Relaxed structures from a DFT study of Mo(C6H6)2 adsorbed on TiN(111), with a full layer of O in the places of the next N

They can include metastable forms and reference structures, such as a clean host or a free molecule. Learned potentials proposed many of the starting structures, and made any amorphous part.

A slab (C12H12MoN36O24Ti48, net moment 0.6 μB), relaxed in vdW-DF2 with the first 48 atoms held:
133
Lattice="10.6041 0 0 -5.3021 9.1834 0 0 0 30.744" pbc="T T F"
O 1.768 0 5.124
O 7.069 0 5.124
O -0.883 1.531 5.124
O 4.418 1.531 5.124
O 1.768 3.061 5.124
O 7.069 3.061 5.124
O -0.883 4.592 5.124
O 4.418 4.592 5.124
O -3.535 6.122 5.124
O 1.768 6.122 5.124
O -0.883 7.653 5.124
O 4.418 7.653 5.124
Ti 3.534 0 6.098
Ti 8.837 0 6.098
Ti 0.883 1.531 6.098
Ti 6.186 1.531 6.098
Ti -1.768 3.061 6.098
Ti 3.534 3.061 6.098
Ti 0.883 4.592 6.098
Ti 6.186 4.592 6.098
Ti -1.768 6.122 6.098
Ti 3.534 6.122 6.098
Ti -4.418 7.653 6.098
Ti 0.883 7.653 6.098
N 0 0 7.348
N 5.302 0 7.348
N 2.651 1.531 7.348
N 7.953 1.531 7.348
N 0 3.061 7.348
N 5.302 3.061 7.348
N -2.651 4.592 7.348
N 2.651 4.592 7.348
N 0 6.122 7.348
N 5.302 6.122 7.348
N -2.651 7.653 7.348
N 2.651 7.653 7.348
Ti 1.768 0 8.597
Ti 7.069 0 8.597
Ti -0.883 1.531 8.597
Ti 4.418 1.531 8.597
Ti 1.768 3.061 8.597
Ti 7.069 3.061 8.597
Ti -0.883 4.592 8.597
Ti 4.418 4.592 8.597
Ti -3.535 6.122 8.597
Ti 1.768 6.122 8.597
Ti -0.883 7.653 8.597
Ti 4.418 7.653 8.597
N 3.536 0.001 9.836
N 8.836 -0.001 9.836
N 0.885 4.594 9.834
N 6.185 4.594 9.835
N 0.884 1.531 9.851
N 6.186 1.531 9.854
N -1.768 3.062 9.851
N 3.536 3.062 9.853
N -1.768 6.125 9.852
N 3.535 6.124 9.854
N -4.418 7.654 9.854
N 0.884 7.654 9.854
Ti 5.276 0.002 11.097
Ti 10.577 0.004 11.092
Ti 2.665 1.51 11.09
Ti 7.968 1.509 11.091
Ti 0.013 3.085 11.089
Ti 5.317 3.086 11.094
Ti 2.625 4.593 11.09
Ti 7.927 4.594 11.09
Ti 0.013 6.101 11.09
Ti 5.315 6.102 11.096
Ti -2.639 7.679 11.094
Ti 2.663 7.676 11.102
N 1.765 3.074 12.345
N -0.872 4.597 12.345
N 1.78 0 12.352
N 7.08 0.002 12.357
N 4.414 1.522 12.356
N 9.714 1.52 12.351
N 7.062 3.072 12.35
N 4.429 4.596 12.355
N 1.763 6.116 12.358
N 7.062 6.115 12.355
N -0.887 7.665 12.355
N 4.413 7.664 12.357
Ti 0.882 1.548 13.554
Ti 6.194 1.54 13.576
Ti -1.752 3.068 13.551
Ti 3.546 3.071 13.567
Ti -1.767 6.138 13.565
Ti 3.536 6.13 13.586
Ti -4.416 7.665 13.577
Ti 0.888 7.659 13.588
Ti 0.891 4.607 13.725
Ti 3.538 0.015 13.763
Ti 8.842 0.012 13.752
Ti 6.196 4.604 13.762
O 5.285 0.001 14.584
O 10.593 0.008 14.589
O 2.653 1.522 14.581
O 7.963 1.526 14.589
O 0.009 3.079 14.579
O 5.312 3.079 14.582
O 2.633 4.583 14.588
O 7.942 4.59 14.578
O 0 6.104 14.588
O 5.31 6.109 14.585
O -2.642 7.671 14.582
O 2.659 7.668 14.585
H 2.062 3.09 16.562
H -1.085 4.91 16.567
H 0.828 0.912 16.739
H 8.272 2.737 16.716
C 1.855 2.663 17.532
C -1.357 4.508 17.531
C 1.155 1.426 17.632
C 8.539 3.275 17.616
H 2.776 4.3 18.624
H -0.432 6.129 18.645
C 2.259 3.353 18.71
C -0.981 5.2 18.718
Mo -0.066 3.039 18.843
C 0.86 0.88 18.915
C 8.208 2.733 18.892
H 7.683 1.79 18.954
H -4.986 9.131 18.99
C 1.964 2.809 19.995
C -1.312 4.659 19.996
C 1.263 1.57 20.098
C 8.584 3.423 20.083
H 2.261 3.338 20.89
H -1.017 5.178 20.898
H 1.029 1.16 21.071
H 8.343 3.005 21.051
